Relaxed structures: P4/nmm AgLaOS(001) on Fd-3m MgAl2O4(100)

2 cells of AgLaOS(001) on 1 of MgAl2O4(100), with [1-10] along [011]; the film is strained by −0.5% and −0.5% in the plane and +0.8% along its normal. The learned potential PET-MAD placed the film on the substrate, for up to three pairs of terminations. DFT then relaxed up to 6 Å on each side of the interface, with the rest of the substrate held and the rest of the film rigid, and the same atoms of each slab alone.

The interface (8 Ag, 18 Al, 8 La, 9 Mg, 44 O and 8 S atoms), relaxed in r2SCAN+rVV10:
95
Lattice="5.7005 0 0 0 5.7005 0 0 0 50.4" pbc="T T F"
O 1.285 3.203 6.725
O 4.088 4.568 7.274
Al 5.66 3.941 7.359
Mg 2.751 3.095 7.896
O 5.614 1.124 8.97
Al 4.183 5.614 9.008
O 2.785 1.272 9.075
O 0.094 4.374 9.1
Al 1.347 0.054 9.333
O 2.715 4.439 9.345
Mg 0.008 2.702 10.139
O 4.086 0.012 11.018
O 1.56 0.078 11.137
Al 2.87 1.448 11.162
Al 2.835 4.282 11.182
O 1.573 2.844 11.285
O 4.125 2.849 11.262
Mg 5.639 5.698 12.185
O 2.85 1.578 13.076
O 2.85 4.122 13.076
Al 1.425 2.85 13.184
Al 4.275 2.85 13.184
O 0 1.578 13.293
O 0 4.122 13.293
Mg 2.85 0 14.192
O 1.272 2.85 15.091
O 4.429 2.85 15.091
Al 0 1.425 15.2
Al 0 4.275 15.2
O 1.272 0 15.308
O 4.429 0 15.308
Mg 2.85 2.85 16.207
O 0 1.272 17.107
O 0 4.429 17.107
Al 1.425 0 17.215
Al 4.275 0 17.215
O 2.85 1.272 17.323
O 2.85 4.429 17.323
Mg 0 2.85 18.223
O 1.578 0 19.122
O 4.122 0 19.122
Al 2.85 1.425 19.23
Al 2.85 4.275 19.23
O 1.578 2.85 19.339
O 4.122 2.85 19.339
Mg 0.005 5.682 20.244
O 2.849 4.103 21.128
O 2.857 1.57 21.159
O 5.671 1.622 21.272
Al 1.427 2.858 21.253
Al 4.264 2.869 21.255
O 5.679 4.125 21.406
Mg 2.893 5.622 22.258
Al 0.001 1.398 23.082
O 1.254 0.113 23.222
O 1.293 2.811 23.177
O 4.436 2.824 23.268
O 4.438 0.113 23.43
Al 0.069 4.358 23.353
Mg 2.823 1.983 24.186
O 0.302 4.413 25.181
O 2.262 1.09 25.803
Ag 3.882 4.891 25.9
Ag 0.085 2.582 26.212
Al 1.218 5.492 26.213
S 5.376 0.817 27.684
S 2.342 4.059 27.665
La 2.467 1.088 29.212
La 5.315 3.946 29.299
O 1.048 2.511 30.489
O 3.889 2.51 30.473
O 1.047 5.37 30.524
O 3.889 5.373 30.506
La 5.319 1.091 31.74
La 2.468 3.941 31.74
S 2.469 1.094 33.287
S 5.319 3.944 33.287
Ag 1.044 2.516 35.038
Ag 3.893 2.516 35.038
Ag 1.042 5.366 35.038
Ag 3.894 5.366 35.038
S 5.318 1.094 36.788
S 2.468 3.944 36.788
La 2.466 1.093 38.336
La 5.317 3.943 38.336
O 1.041 2.518 39.575
O 3.892 2.519 39.599
O 1.042 5.37 39.599
O 3.891 5.368 39.575
La 5.317 1.091 40.803
La 2.467 3.942 40.803
S 2.468 1.101 42.446
S 5.318 3.951 42.446
Ag 3.892 2.527 43.671
Ag 1.042 5.377 43.671

The strained slab of P4/nmm AgLaOS(001) alone (8 Ag, 8 La, 8 O and 8 S atoms), relaxed in r2SCAN+rVV10:
32
Lattice="5.7005 0 0 0 5.7005 0 0 0 30.72" pbc="T T F"
Ag 1.386 2.176 6.72
Ag 3.601 5.664 6.739
S 5.333 1.091 7.92
S 2.473 3.931 7.918
La 5.327 3.935 9.53
La 2.476 1.086 9.625
O 1.045 2.517 10.809
O 3.906 2.514 10.828
O 1.048 5.357 10.828
O 3.91 5.353 10.808
La 5.327 1.085 12.059
La 2.477 3.935 12.059
S 2.477 1.087 13.606
S 5.327 3.938 13.606
Ag 1.052 2.51 15.357
Ag 3.901 2.51 15.357
Ag 1.051 5.36 15.357
Ag 3.902 5.36 15.357
S 5.327 1.087 17.107
S 2.476 3.938 17.107
La 2.475 1.087 18.655
La 5.325 3.937 18.655
O 1.049 2.512 19.894
O 3.9 2.513 19.918
O 1.05 5.363 19.918
O 3.899 5.362 19.894
La 5.325 1.085 21.122
La 2.475 3.936 21.122
S 2.476 1.095 22.765
S 5.326 3.945 22.765
Ag 3.9 2.521 23.99
Ag 1.05 5.371 23.99
